Relaxed point defects in RbAgZrTe3 (P21/m)

Each is one defect in a periodic cell, named by the atoms that it adds and removes. Nearby atoms may have rearranged, and its site needn't be the most stable one. Unless it was free, the lattice is the bulk crystal's, which may come from another functional.

One Te vacancy (Ag8Rb8Te23Zr8, charge +2), loosely relaxed in r2SCAN:
47
Lattice="-5.206 0 -10.0883 9.2948 -8.5417 0.0325 -9.2948 -8.5417 -0.0325" pbc="T T T"
Te -7.844 -7.467 -9.636
Te -7.689 -11.732 -9.465
Te 1.592 -7.474 -9.454
Te -7.704 -3.213 -9.471
Ag -9.612 -9.658 -9.153
Ag -9.629 -5.284 -9.142
Ag -0.245 -9.595 -9.041
Ag -0.237 -5.348 -9.04
Rb -3.814 -16.026 -7.946
Rb -3.837 -11.712 -7.828
Rb -3.808 -7.483 -7.801
Rb -3.825 -3.244 -7.811
Zr -8.45 -7.476 -6.994
Zr -8.433 -11.789 -6.728
Zr 0.854 -11.715 -6.703
Zr 0.929 -7.484 -6.699
Te -10.395 -9.576 -6.459
Te -6.339 -13.886 -6.351
Te -1.105 -13.921 -6.415
Te -1.112 -9.599 -6.394
Te -1.108 -5.355 -6.393
Te 2.956 -9.618 -6.322
Te -6.481 -9.502 -6.256
Te -6.483 -5.444 -6.253
Te -3.985 -11.896 -3.661
Te 1.183 -11.743 -3.73
Te -4.247 -7.468 -3.735
Te 1.1 -7.47 -3.692
Te 1.182 -3.203 -3.718
Te -3.996 -3.052 -3.658
Te 5.222 -7.475 -3.625
Zr -5.87 -9.884 -3.413
Zr -5.879 -5.055 -3.414
Zr 3.164 -9.508 -3.322
Zr 3.168 -5.427 -3.321
Rb -1.425 -9.622 -2.278
Rb -1.435 -5.31 -2.294
Rb -1.277 -13.915 -2.164
Rb -1.277 -1.022 -2.176
Ag -5.125 -7.477 -1.11
Ag -4.885 -11.836 -0.999
Ag 4.394 -11.663 -0.962
Ag 4.363 -7.48 -0.977
Te -6.796 -9.68 -0.754
Te 2.487 -13.823 -0.727
Te 2.51 -9.592 -0.568
Te 2.517 -5.36 -0.565

One Te vacancy (Ag8Rb8Te23Zr8, charge -1, atomic moments summing to 0.6 μB), relaxed in r2SCAN:
47
Lattice="-5.206 0 -10.0883 9.2948 -8.5417 0.0325 -9.2948 -8.5417 -0.0325" pbc="T T T"
Te -7.821 -11.47 -9.513
Te 1.557 -7.472 -9.518
Te -7.828 -3.472 -9.511
Ag -0.208 -9.693 -9.12
Ag -0.209 -5.236 -9.124
Ag -9.186 -8.884 -8.89
Ag -9.229 -6.041 -8.901
Rb -3.777 -11.752 -7.866
Rb -3.711 -16.024 -7.834
Rb -3.662 -7.479 -7.811
Rb -3.732 -3.214 -7.849
Zr 0.867 -11.852 -6.693
Zr -8.434 -11.658 -6.724
Zr 0.93 -7.518 -6.729
Te -1.077 -9.63 -6.461
Te -1.061 -5.336 -6.463
Te -6.368 -13.862 -6.436
Te 2.943 -9.661 -6.408
Te -10.424 -9.627 -6.39
Te -6.353 -9.519 -6.433
Te -6.331 -5.419 -6.447
Te -1.155 -13.864 -6.34
Zr -8.405 -7.435 -6.348
Te -4.177 -11.719 -3.757
Te 1.115 -7.482 -3.751
Te 1.097 -11.752 -3.711
Te -4.131 -7.466 -3.705
Te 5.154 -7.485 -3.678
Te -4.149 -3.225 -3.744
Te 1.123 -3.185 -3.722
Te -8.298 -7.463 -3.5
Zr 3.153 -9.656 -3.41
Zr -6.165 -9.549 -3.365
Zr -6.168 -5.357 -3.36
Zr 3.166 -5.333 -3.419
Rb -1.517 -9.565 -2.327
Rb -1.488 -5.376 -2.315
Rb -1.554 -13.773 -2.215
Rb -1.52 -1.16 -2.205
Ag -4.97 -11.774 -1.098
Ag 4.338 -11.713 -1.052
Ag -4.81 -7.488 -1.037
Ag 4.327 -7.483 -1.019
Te 2.626 -13.899 -0.575
Te -6.68 -9.599 -0.612
Te 2.495 -9.616 -0.626
Te 2.499 -5.351 -0.635

One Ag vacancy (Ag7Rb8Te24Zr8, charge -1), loosely relaxed in r2SCAN:
47
Lattice="-5.206 0 -10.0883 9.2948 -8.5417 0.0325 -9.2948 -8.5417 -0.0325" pbc="T T T"
Te -7.718 -11.736 -9.496
Te -7.719 -7.467 -9.494
Te 1.559 -7.473 -9.474
Te -7.727 -3.197 -9.5
Ag -9.551 -9.61 -9.105
Ag -0.255 -9.59 -9.071
Ag -9.555 -5.328 -9.108
Ag -0.244 -5.347 -9.067
Rb -3.776 -11.71 -7.935
Rb -3.776 -3.263 -7.939
Rb -3.79 -16.031 -7.79
Rb -3.75 -7.482 -7.844
Zr 0.929 -7.487 -6.753
Zr -8.391 -11.773 -6.725
Zr 0.9 -11.743 -6.695
Zr -8.407 -7.488 -6.725
Te -10.405 -9.622 -6.455
Te -6.327 -13.865 -6.382
Te -1.113 -13.881 -6.423
Te -6.343 -9.609 -6.38
Te -1.1 -9.619 -6.414
Te -6.344 -5.359 -6.383
Te -1.098 -5.338 -6.413
Te 2.964 -9.64 -6.342
Te 1.137 -11.75 -3.697
Te -4.105 -11.729 -3.683
Te -8.166 -7.472 -3.742
Te -4.099 -7.471 -3.673
Te 1.13 -7.465 -3.739
Te -4.106 -3.21 -3.676
Te 1.136 -3.19 -3.698
Te 5.169 -7.474 -3.585
Zr -6.104 -9.605 -3.394
Zr -6.108 -5.322 -3.395
Zr 3.203 -9.569 -3.345
Zr 3.201 -5.354 -3.343
Rb -1.488 -13.895 -2.248
Rb -1.405 -9.604 -2.23
Rb -1.401 -5.328 -2.228
Rb -1.487 -1.038 -2.247
Ag -4.979 -11.799 -1.027
Ag 4.295 -11.711 -0.997
Ag -4.951 -7.485 -1.024
Te 2.51 -13.896 -0.591
Te -6.781 -9.62 -0.623
Te 2.588 -9.499 -0.609
Te 2.597 -5.466 -0.605

One Zr vacancy (Ag8Rb8Te24Zr7, charge -4), loosely relaxed in r2SCAN:
47
Lattice="-5.206 0 -10.0883 9.2948 -8.5417 0.0325 -9.2948 -8.5417 -0.0325" pbc="T T T"
Te -7.648 -7.475 -9.621
Te -7.678 -11.795 -9.495
Te 1.626 -7.471 -9.484
Te -7.678 -3.138 -9.497
Ag -9.462 -9.585 -9.074
Ag -0.251 -9.574 -9.051
Ag -9.446 -5.361 -9.071
Ag -0.248 -5.366 -9.053
Rb -3.763 -11.763 -7.888
Rb -3.757 -3.2 -7.888
Rb -3.55 -16.02 -7.769
Rb -3.964 -7.488 -7.848
Zr 0.889 -11.844 -6.679
Zr -8.415 -11.664 -6.71
Zr 0.935 -7.485 -6.698
Te -6.314 -13.919 -6.355
Te -1.149 -13.689 -6.419
Te -10.445 -9.812 -6.445
Te -6.3 -9.771 -6.376
Te -1.092 -9.54 -6.415
Te -1.088 -5.418 -6.417
Te -6.288 -5.189 -6.387
Te 2.983 -9.58 -6.324
Te -8.211 -7.473 -3.767
Te -4.175 -7.477 -3.768
Te 1.1 -11.71 -3.689
Te 1.139 -7.47 -3.696
Te 1.101 -3.238 -3.684
Te -4.14 -11.748 -3.616
Te 5.195 -7.474 -3.623
Te -4.144 -3.201 -3.617
Zr -6.237 -9.521 -3.507
Zr -6.246 -5.425 -3.514
Zr 3.198 -9.628 -3.373
Zr 3.192 -5.311 -3.373
Rb -1.428 -13.865 -2.305
Rb -1.518 -9.579 -2.251
Rb -1.52 -5.359 -2.251
Rb -1.429 -1.075 -2.314
Ag -4.839 -7.496 -1.038
Ag 4.364 -7.483 -0.969
Ag -4.936 -11.782 -0.939
Ag 4.363 -11.71 -0.906
Te 2.567 -13.892 -0.608
Te -6.755 -9.614 -0.642
Te 2.494 -9.588 -0.588
Te 2.499 -5.375 -0.585

One Zr vacancy (Ag8Rb8Te24Zr7, charge -3, atomic moments summing to 0.7 μB), relaxed in r2SCAN:
47
Lattice="-5.206 0 -10.0883 9.2948 -8.5417 0.0325 -9.2948 -8.5417 -0.0325" pbc="T T T"
Te -7.675 -7.47 -9.593
Te -7.686 -11.774 -9.481
Te 1.626 -7.468 -9.472
Te -7.711 -3.155 -9.506
Ag -0.252 -9.575 -9.055
Ag -9.499 -5.373 -9.088
Ag -9.484 -9.574 -9.048
Ag -0.24 -5.36 -9.048
Rb -3.773 -11.75 -7.88
Rb -3.761 -3.211 -7.876
Rb -3.571 -16.025 -7.754
Rb -3.887 -7.485 -7.827
Zr 0.877 -11.846 -6.686
Zr -8.403 -11.665 -6.693
Zr 0.934 -7.484 -6.684
Te -6.32 -13.908 -6.352
Te -1.148 -13.701 -6.419
Te -10.442 -9.813 -6.43
Te -6.322 -9.704 -6.393
Te -1.086 -9.55 -6.413
Te -1.078 -5.403 -6.407
Te -6.326 -5.255 -6.428
Te 2.973 -9.594 -6.339
Te 1.103 -11.709 -3.696
Te -8.194 -7.48 -3.724
Te -4.161 -7.473 -3.743
Te 1.147 -7.473 -3.695
Te 1.115 -3.242 -3.662
Te -4.136 -11.756 -3.632
Te 5.2 -7.481 -3.63
Te -4.143 -3.204 -3.647
Zr -6.21 -9.567 -3.52
Zr -6.228 -5.39 -3.548
Zr 3.197 -9.625 -3.389
Zr 3.204 -5.329 -3.371
Rb -1.428 -13.867 -2.294
Rb -1.509 -5.353 -2.255
Rb -1.438 -1.075 -2.31
Rb -1.501 -9.589 -2.25
Ag -4.939 -11.765 -0.951
Ag -4.842 -7.456 -1.02
Ag 4.378 -7.482 -0.971
Ag 4.345 -11.724 -0.937
Te 2.536 -13.903 -0.645
Te -6.732 -9.583 -0.646
Te 2.503 -9.597 -0.597
Te 2.516 -5.375 -0.585

One interstitial Te atom (Ag8Rb8Te25Zr8, charge -2), loosely relaxed in r2SCAN:
49
Lattice="-5.206 0 -10.0883 9.2948 -8.5417 0.0325 -9.2948 -8.5417 -0.0325" pbc="T T T"
Ag -1.296 -11.735 -10.057
Te -7.818 -11.74 -9.545
Te -7.782 -7.579 -9.488
Te 1.507 -7.365 -9.455
Te -7.707 -3.193 -9.31
Ag -9.693 -9.654 -9.123
Ag -9.601 -5.535 -9.054
Ag -0.397 -5.29 -9.093
Ag -0.33 -9.393 -9.019
Rb -4.089 -3.218 -8.617
Rb -3.647 -15.893 -7.855
Rb -3.652 -7.61 -7.842
Rb -3.784 -11.752 -7.723
Zr -8.467 -11.756 -6.761
Zr -8.649 -7.561 -6.731
Zr 0.645 -7.398 -6.7
Te -6.431 -13.848 -6.454
Zr 1.572 -11.755 -6.465
Te -10.574 -9.734 -6.474
Te -6.434 -9.657 -6.456
Te 2.916 -9.146 -6.481
Te -6.385 -5.805 -6.522
Te -0.984 -13.802 -6.351
Te -1.279 -5.222 -6.446
Te -0.98 -9.693 -6.344
Te -4.92 -3.211 -5.452
Te -8.159 -7.452 -3.767
Te -4.119 -11.745 -3.729
Te -4.064 -7.498 -3.745
Te 1.147 -7.499 -3.747
Te 5.228 -7.452 -3.712
Te 1.092 -3.2 -3.74
Te 1.114 -11.743 -3.579
Zr 3.321 -9.741 -3.599
Zr -5.99 -5.221 -3.629
Zr -6.117 -9.581 -3.524
Zr 3.172 -5.36 -3.492
Te -4.111 -3.205 -2.496
Rb -1.438 -13.882 -2.263
Rb -1.436 -9.597 -2.258
Rb -1.357 -5.412 -2.145
Rb -1.356 -0.978 -2.149
Ag -5.057 -11.751 -1.097
Ag -4.907 -7.46 -1.096
Ag 4.388 -7.492 -1.067
Te -6.806 -9.533 -0.766
Te 2.445 -13.978 -0.671
Te 2.433 -9.506 -0.674
Te 2.488 -5.426 -0.735

One interstitial Te atom (Ag8Rb8Te25Zr8, charge -1, atomic moments summing to 0.6 μB), loosely relaxed in r2SCAN:
49
Lattice="-5.206 0 -10.0883 9.2948 -8.5417 0.0325 -9.2948 -8.5417 -0.0325" pbc="T T T"
Ag -1.338 -11.737 -10.04
Te -7.82 -11.741 -9.549
Te -7.785 -7.571 -9.502
Te 1.499 -7.37 -9.47
Te -7.801 -3.194 -9.351
Ag -9.69 -9.652 -9.133
Ag -9.632 -5.559 -9.061
Ag -0.399 -5.287 -9.095
Ag -0.357 -9.376 -9.024
Rb -4.089 -3.21 -8.573
Rb -3.661 -15.892 -7.853
Rb -3.664 -7.61 -7.837
Rb -3.792 -11.755 -7.682
Zr -8.47 -11.755 -6.772
Zr -8.635 -7.567 -6.754
Zr 0.653 -7.392 -6.724
Te -6.436 -13.861 -6.456
Te -10.568 -9.72 -6.483
Te -6.44 -9.646 -6.456
Te 2.908 -9.205 -6.496
Te -6.385 -5.744 -6.534
Te -0.974 -13.798 -6.353
Zr 1.532 -11.751 -6.438
Te -1.274 -5.236 -6.444
Te -0.97 -9.701 -6.347
Te -4.782 -3.203 -5.306
Te -4.058 -7.481 -3.753
Te 1.158 -7.511 -3.773
Te -8.144 -7.442 -3.796
Te 1.101 -3.199 -3.753
Te -4.112 -11.747 -3.742
Te 5.232 -7.472 -3.722
Te 1.121 -11.745 -3.58
Zr 3.298 -9.695 -3.565
Zr -6.004 -5.262 -3.593
Zr -6.106 -9.589 -3.524
Zr 3.183 -5.351 -3.491
Te -4.099 -3.207 -2.496
Rb -1.447 -13.885 -2.27
Rb -1.444 -9.596 -2.264
Rb -1.305 -5.428 -2.126
Rb -1.31 -0.966 -2.132
Ag -5.048 -11.749 -1.106
Ag -4.915 -7.462 -1.113
Ag 4.379 -7.488 -1.084
Te -6.807 -9.54 -0.773
Te 2.433 -13.98 -0.679
Te 2.428 -9.512 -0.694
Te 2.486 -5.418 -0.738

One interstitial Rb atom (Ag8Rb9Te24Zr8, charge +1), relaxed in r2SCAN:
49
Lattice="-5.206 0 -10.0883 9.2948 -8.5417 0.0325 -9.2948 -8.5417 -0.0325" pbc="T T T"
Te -7.584 -11.741 -9.415
Te 1.683 -7.562 -9.401
Te -7.605 -7.373 -9.432
Te -8.063 -3.198 -9.445
Ag -9.321 -9.575 -8.995
Ag -9.665 -5.445 -8.962
Ag -0.039 -5.359 -8.961
Ag -0.373 -9.495 -8.928
Rb -3.709 -11.749 -7.812
Rb -3.718 -16.047 -7.732
Rb -3.719 -7.46 -7.726
Rb -3.519 -3.207 -6.958
Zr -8.252 -11.753 -6.661
Zr -8.299 -7.452 -6.658
Zr 0.836 -11.75 -6.607
Zr 0.992 -7.511 -6.628
Te -10.24 -9.58 -6.37
Te -6.26 -13.886 -6.298
Te -1.081 -13.926 -6.26
Te 2.972 -9.665 -6.3
Te -6.254 -9.612 -6.3
Te -1.086 -9.568 -6.261
Te -0.943 -5.37 -6.331
Te -6.327 -5.282 -6.334
Te -8.102 -7.494 -3.675
Te -4.088 -7.465 -3.698
Te 5.202 -7.474 -3.665
Te -4.041 -11.747 -3.605
Te 1.141 -11.742 -3.63
Te 1.195 -7.44 -3.646
Te 1.197 -3.202 -3.601
Te -4.139 -3.198 -3.483
Zr -6.021 -9.608 -3.317
Zr 3.164 -9.584 -3.297
Zr -6.131 -5.343 -3.33
Zr 3.268 -5.324 -3.282
Rb -1.539 -5.43 -2.423
Rb -1.542 -0.958 -2.436
Rb -1.386 -13.896 -2.145
Rb -1.385 -9.58 -2.148
Ag 4.526 -7.608 -0.991
Ag -4.759 -7.35 -1.021
Ag -4.849 -11.753 -0.935
Ag 4.07 -11.749 -0.904
Te 2.455 -13.979 -0.535
Te -6.507 -9.488 -0.504
Te 2.449 -9.522 -0.536
Te 2.775 -5.469 -0.473
Rb 0.345 -3.197 -0.082

One interstitial Ag atom (Ag9Rb8Te24Zr8, charge +1), relaxed in r2SCAN:
49
Lattice="-5.206 0 -10.0883 9.2948 -8.5417 0.0325 -9.2948 -8.5417 -0.0325" pbc="T T T"
Te -7.773 -11.733 -9.52
Te -7.755 -7.532 -9.486
Te 1.539 -7.407 -9.463
Te -7.683 -3.197 -9.459
Ag -9.625 -9.646 -9.158
Ag -0.224 -9.594 -9.069
Ag -9.519 -5.345 -9.096
Ag -0.322 -5.284 -9.141
Rb -3.86 -3.215 -7.987
Rb -3.864 -15.962 -7.947
Rb -3.796 -11.748 -7.873
Rb -3.861 -7.555 -7.945
Zr -8.445 -11.757 -6.766
Zr 0.879 -11.757 -6.682
Zr 0.917 -7.543 -6.693
Zr -8.39 -7.444 -6.723
Te -10.496 -9.506 -6.524
Te -1.187 -5.446 -6.505
Te -6.42 -13.864 -6.391
Te -1.116 -13.871 -6.42
Te -6.417 -9.635 -6.383
Te -1.12 -9.627 -6.427
Te 2.967 -9.611 -6.376
Te -6.348 -5.351 -6.4
Ag -1.593 -3.218 -4.864
Te -8.181 -7.451 -3.753
Te -4.162 -11.733 -3.717
Te 1.196 -11.744 -3.727
Te -4.093 -7.494 -3.704
Te 1.113 -7.476 -3.722
Te 5.202 -7.441 -3.68
Te -4.087 -3.2 -3.692
Te 1.068 -3.2 -3.704
Zr -6.129 -9.566 -3.423
Zr 3.19 -9.538 -3.394
Zr -6.098 -5.381 -3.422
Zr 3.172 -5.35 -3.395
Rb -1.442 -13.815 -2.28
Rb -1.445 -9.65 -2.284
Rb -1.384 -5.42 -2.056
Rb -1.391 -0.969 -2.073
Ag -5.029 -11.745 -1.081
Ag -4.959 -7.485 -1.051
Ag 4.446 -11.759 -0.985
Ag 4.34 -7.476 -1.028
Te -6.834 -9.594 -0.674
Te 2.565 -13.852 -0.628
Te 2.571 -9.649 -0.628
Te 2.469 -5.367 -0.646

One interstitial Zr atom (Ag8Rb8Te24Zr9, charge +4), loosely relaxed in r2SCAN:
49
Lattice="-5.206 0 -10.0883 9.2948 -8.5417 0.0325 -9.2948 -8.5417 -0.0325" pbc="T T T"
Te -7.556 -7.185 -9.454
Te -8.1 -3.206 -9.505
Te -7.894 -11.729 -9.401
Te 1.762 -7.782 -9.421
Ag -9.353 -9.081 -9.086
Ag 0.063 -5.792 -9.095
Ag -0.455 -9.547 -8.981
Ag -9.767 -5.404 -9.015
Rb -4.803 -3.202 -8.704
Zr -1.252 -3.214 -8.67
Rb -3.749 -11.741 -7.924
Rb -3.772 -16.136 -7.827
Rb -3.763 -7.359 -7.816
Zr 0.717 -11.751 -6.662
Zr -8.331 -7.294 -6.675
Te -10.375 -9.779 -6.571
Zr 0.976 -7.664 -6.642
Te -1.053 -5.187 -6.56
Te -6.305 -13.941 -6.466
Te -6.301 -9.543 -6.484
Te -1.178 -13.943 -6.308
Zr -8.081 -11.741 -6.256
Te 2.894 -9.728 -6.287
Te -1.171 -9.541 -6.312
Te -6.403 -5.234 -6.329
Te -4.071 -11.748 -4.037
Te -4.176 -7.407 -3.778
Te 0.986 -11.734 -3.665
Te -8.192 -7.582 -3.717
Te 5.125 -7.533 -3.744
Te 1.106 -7.367 -3.677
Te -4.291 -3.206 -3.658
Zr -6.03 -9.553 -3.54
Zr 3.262 -5.396 -3.498
Zr -6.268 -5.291 -3.356
Te 1.16 -3.206 -3.424
Zr 3.044 -9.636 -3.316
Rb -1.619 -5.279 -2.389
Rb -1.62 -1.127 -2.402
Rb -1.474 -13.965 -2.207
Rb -1.487 -9.513 -2.217
Ag -4.659 -11.746 -1.476
Ag 4.458 -7.631 -1.06
Ag -4.866 -7.301 -1.109
Ag 4.045 -11.751 -1.01
Te 2.368 -13.991 -0.57
Te -6.427 -9.714 -0.559
Te 2.392 -9.494 -0.563
Te 2.876 -5.248 -0.513

One interstitial Zr atom (Ag8Rb8Te24Zr9, charge +3, atomic moments summing to 0.7 μB), loosely relaxed in r2SCAN:
49
Lattice="-5.206 0 -10.0883 9.2948 -8.5417 0.0325 -9.2948 -8.5417 -0.0325" pbc="T T T"
Te -7.858 -11.724 -9.474
Te -8.093 -3.204 -9.496
Te 1.762 -7.773 -9.417
Te -7.551 -7.182 -9.445
Ag -9.34 -9.093 -9.068
Ag 0.06 -5.781 -9.065
Ag -0.454 -9.545 -8.975
Ag -9.766 -5.401 -9.007
Rb -4.79 -3.208 -8.709
Zr -1.24 -3.205 -8.623
Rb -3.754 -11.743 -7.899
Rb -3.772 -16.131 -7.817
Rb -3.765 -7.365 -7.806
Zr -8.324 -7.324 -6.67
Zr 0.722 -11.75 -6.645
Zr 0.984 -7.63 -6.64
Te -6.297 -13.949 -6.466
Zr -8.194 -11.749 -6.502
Te -10.397 -9.73 -6.537
Te -6.302 -9.541 -6.478
Te -1.084 -5.233 -6.522
Te -1.17 -13.942 -6.301
Te 2.895 -9.717 -6.285
Te -1.162 -9.54 -6.306
Te -6.398 -5.243 -6.323
Te -4.049 -11.752 -4.031
Te 1.001 -11.736 -3.651
Te -8.192 -7.581 -3.707
Te 5.134 -7.525 -3.701
Te -4.169 -7.42 -3.732
Te 1.109 -7.372 -3.67
Zr -6.065 -9.606 -3.587
Te -4.272 -3.205 -3.645
Zr 3.234 -5.347 -3.535
Te 1.153 -3.205 -3.536
Zr -6.242 -5.314 -3.35
Zr 3.066 -9.618 -3.313
Rb -1.594 -5.271 -2.396
Rb -1.59 -1.139 -2.396
Rb -1.472 -13.963 -2.222
Rb -1.484 -9.513 -2.235
Ag -4.697 -11.745 -1.475
Ag -4.882 -7.297 -1.076
Ag 4.048 -11.751 -1.007
Ag 4.442 -7.633 -1.03
Te 2.36 -13.979 -0.563
Te 2.383 -9.508 -0.56
Te -6.422 -9.711 -0.539
Te 2.877 -5.247 -0.501

Te in place of one Rb atom (Ag8Rb7Te25Zr8, charge +1), relaxed in r2SCAN:
48
Lattice="-5.206 0 -10.0883 9.2948 -8.5417 0.0325 -9.2948 -8.5417 -0.0325" pbc="T T T"
Te -7.697 -7.485 -9.585
Te -7.774 -11.751 -9.511
Te -7.759 -3.203 -9.509
Te 1.432 -7.463 -9.423
Ag -9.588 -9.565 -9.169
Ag -9.573 -5.395 -9.182
Ag -0.322 -9.66 -9.014
Ag -0.348 -5.281 -9.008
Rb -3.76 -11.892 -7.851
Rb -3.727 -7.482 -7.753
Rb -3.764 -3.092 -7.829
Te -4.728 -16.055 -7.38
Zr 0.762 -11.936 -6.794
Zr -8.517 -11.587 -6.822
Zr -8.312 -7.496 -6.824
Zr 0.809 -7.483 -6.681
Te -1.131 -14.012 -6.497
Te -10.414 -9.515 -6.505
Te -6.317 -9.651 -6.428
Te -6.332 -5.324 -6.429
Te -1.084 -9.674 -6.347
Te -1.082 -5.285 -6.334
Te -6.284 -13.956 -6.228
Te 2.99 -9.561 -6.19
Te 1.287 -11.642 -3.898
Te 1.307 -3.311 -3.883
Te -8.096 -7.474 -3.836
Te -4.064 -7.483 -3.745
Te 1.179 -7.474 -3.682
Te -4.062 -11.786 -3.61
Te -4.051 -3.165 -3.633
Te 5.261 -7.485 -3.457
Zr -6.048 -9.604 -3.421
Zr -6.028 -5.33 -3.424
Zr 3.27 -9.548 -3.186
Zr 3.279 -5.41 -3.184
Rb -1.391 -9.625 -2.274
Rb -1.388 -5.322 -2.269
Rb -1.26 -13.862 -2.185
Rb -1.249 -1.086 -2.169
Ag -4.945 -7.508 -1.107
Ag 4.296 -11.766 -0.99
Ag -5.029 -11.724 -1.008
Ag 4.196 -7.486 -0.864
Te 2.511 -13.931 -0.672
Te -6.835 -9.574 -0.686
Te 2.426 -9.671 -0.517
Te 2.421 -5.306 -0.516

Te in place of one Rb atom (Ag8Rb7Te25Zr8, charge -1), loosely relaxed in r2SCAN:
48
Lattice="-5.206 0 -10.0883 9.2948 -8.5417 0.0325 -9.2948 -8.5417 -0.0325" pbc="T T T"
Te -7.764 -11.794 -9.471
Te -7.612 -7.446 -9.493
Te -7.721 -3.172 -9.454
Te 1.359 -7.356 -9.397
Ag -9.456 -9.564 -9.074
Ag -9.503 -5.335 -9.103
Ag -0.3 -9.606 -9.029
Ag -0.464 -5.282 -8.966
Te -4.574 -0.275 -8.481
Rb -3.809 -12.024 -7.868
Rb -3.769 -7.487 -7.856
Rb -3.706 -3.354 -7.653
Zr 0.83 -11.788 -6.703
Zr -8.39 -11.699 -6.689
Zr -8.366 -7.516 -6.731
Zr 0.738 -7.405 -6.652
Te -1.086 -13.955 -6.429
Te -1.181 -9.66 -6.382
Te -10.357 -9.576 -6.449
Te -6.281 -9.637 -6.399
Te -6.355 -5.327 -6.376
Te -6.428 -13.921 -6.323
Te 2.826 -9.507 -6.327
Te -1.153 -5.262 -6.261
Te 1.207 -11.702 -3.751
Te -8.086 -7.43 -3.768
Te -4.014 -7.44 -3.777
Te 1.096 -7.474 -3.665
Te -4.026 -3.081 -3.669
Te 1.149 -3.116 -3.677
Te -4.118 -11.763 -3.631
Te 5.184 -7.425 -3.54
Zr -6.061 -9.584 -3.415
Zr -5.987 -5.29 -3.419
Zr 3.225 -9.542 -3.289
Zr 3.126 -5.327 -3.347
Rb -1.36 -13.874 -2.228
Rb -1.44 -9.633 -2.217
Rb -1.42 -5.267 -2.222
Rb -1.16 -0.929 -1.846
Ag -4.745 -7.379 -1.113
Ag -5.008 -11.725 -0.986
Ag 4.388 -11.719 -0.996
Ag 4.187 -7.419 -0.932
Te 2.612 -13.89 -0.66
Te 2.47 -9.657 -0.571
Te -6.604 -9.424 -0.649
Te 2.375 -5.258 -0.576

Te in place of one Ag atom (Ag7Rb8Te25Zr8, charge +3), relaxed in r2SCAN:
48
Lattice="-5.206 0 -10.0883 9.2948 -8.5417 0.0325 -9.2948 -8.5417 -0.0325" pbc="T T T"
Te -7.661 -11.669 -9.489
Te -7.715 -7.47 -9.505
Te -7.655 -3.278 -9.483
Te 1.791 -7.464 -9.295
Ag -9.558 -9.576 -9.085
Ag -0.041 -9.645 -9.08
Ag -9.556 -5.368 -9.085
Ag -0.056 -5.288 -9.067
Rb -3.708 -16.007 -7.938
Rb -3.748 -11.761 -7.772
Rb -3.84 -7.482 -7.84
Rb -3.741 -3.193 -7.748
Zr 0.908 -11.811 -6.704
Zr -8.388 -11.681 -6.741
Zr -8.384 -7.478 -6.746
Te -6.311 -13.886 -6.471
Te -1.066 -9.611 -6.482
Te 2.986 -9.601 -6.452
Zr 0.884 -7.473 -6.549
Te -1.069 -5.337 -6.47
Te -1.091 -13.884 -6.397
Te -10.385 -9.6 -6.428
Te -6.351 -9.601 -6.38
Te -6.348 -5.352 -6.383
Te 1.04 -11.86 -3.694
Te -4.138 -11.728 -3.734
Te -8.171 -7.47 -3.747
Te -4.092 -7.482 -3.703
Te -4.125 -3.228 -3.749
Te 1.037 -3.09 -3.706
Zr 3.002 -9.87 -3.628
Te 1.146 -7.479 -3.644
Zr 2.998 -5.085 -3.611
Zr -6.1 -9.531 -3.409
Zr -6.085 -5.412 -3.415
Te 4.989 -7.487 -3.267
Rb -1.475 -9.603 -2.275
Rb -1.478 -5.345 -2.283
Rb -1.469 -13.893 -2.207
Rb -1.449 -1.048 -2.182
Ag 4.492 -11.823 -1.012
Ag -4.826 -11.677 -1.032
Ag -4.946 -7.478 -1.032
Te 2.467 -9.875 -0.682
Te 2.441 -5.077 -0.658
Te 2.546 -13.845 -0.611
Te -6.759 -9.645 -0.635
Te 4.044 -7.467 -0.615

Te in place of one Ag atom (Ag7Rb8Te25Zr8, charge +1), relaxed in r2SCAN:
48
Lattice="-5.206 0 -10.0883 9.2948 -8.5417 0.0325 -9.2948 -8.5417 -0.0325" pbc="T T T"
Te -7.714 -3.264 -9.552
Te -7.655 -11.633 -9.485
Te -7.733 -7.429 -9.515
Te 1.846 -7.341 -9.377
Ag -9.549 -9.558 -9.074
Ag -9.619 -5.351 -9.096
Ag -0.092 -5.282 -9.096
Ag 0.222 -9.529 -8.907
Rb -3.789 -16.035 -7.819
Rb -3.741 -3.211 -7.812
Rb -3.775 -7.45 -7.744
Rb -3.673 -11.748 -7.571
Zr 0.901 -11.75 -6.73
Zr -8.412 -11.676 -6.725
Zr -8.384 -7.456 -6.738
Zr 1.023 -7.424 -6.677
Te -6.308 -13.775 -6.497
Te -1.04 -5.319 -6.46
Te -1.08 -13.881 -6.391
Te -10.394 -9.571 -6.426
Te -6.338 -9.577 -6.398
Te -1.016 -9.54 -6.442
Te -6.337 -5.322 -6.409
Te 2.965 -9.626 -6.246
Te 5.2 -7.413 -3.869
Te 1.094 -11.765 -3.797
Te -4.061 -11.667 -3.734
Te -8.165 -7.456 -3.745
Te -4.137 -7.433 -3.697
Te 1.163 -7.381 -3.684
Te 1.168 -3.194 -3.703
Zr 3.326 -5.333 -3.632
Te -4.182 -3.126 -3.575
Zr -6.132 -9.592 -3.444
Zr -6.128 -5.327 -3.436
Zr 3.089 -9.556 -3.267
Rb -1.501 -9.539 -2.359
Rb -1.483 -13.854 -2.269
Rb -1.479 -5.287 -2.344
Rb -1.478 -0.995 -2.264
Ag -4.802 -11.677 -1.031
Ag -4.969 -7.523 -1.025
Ag 4.271 -11.706 -0.882
Te 1.809 -10.248 -0.709
Te 2.746 -5.369 -0.658
Te 2.482 -13.939 -0.593
Te -6.762 -9.704 -0.622
Te 3.612 -8.18 -0.595
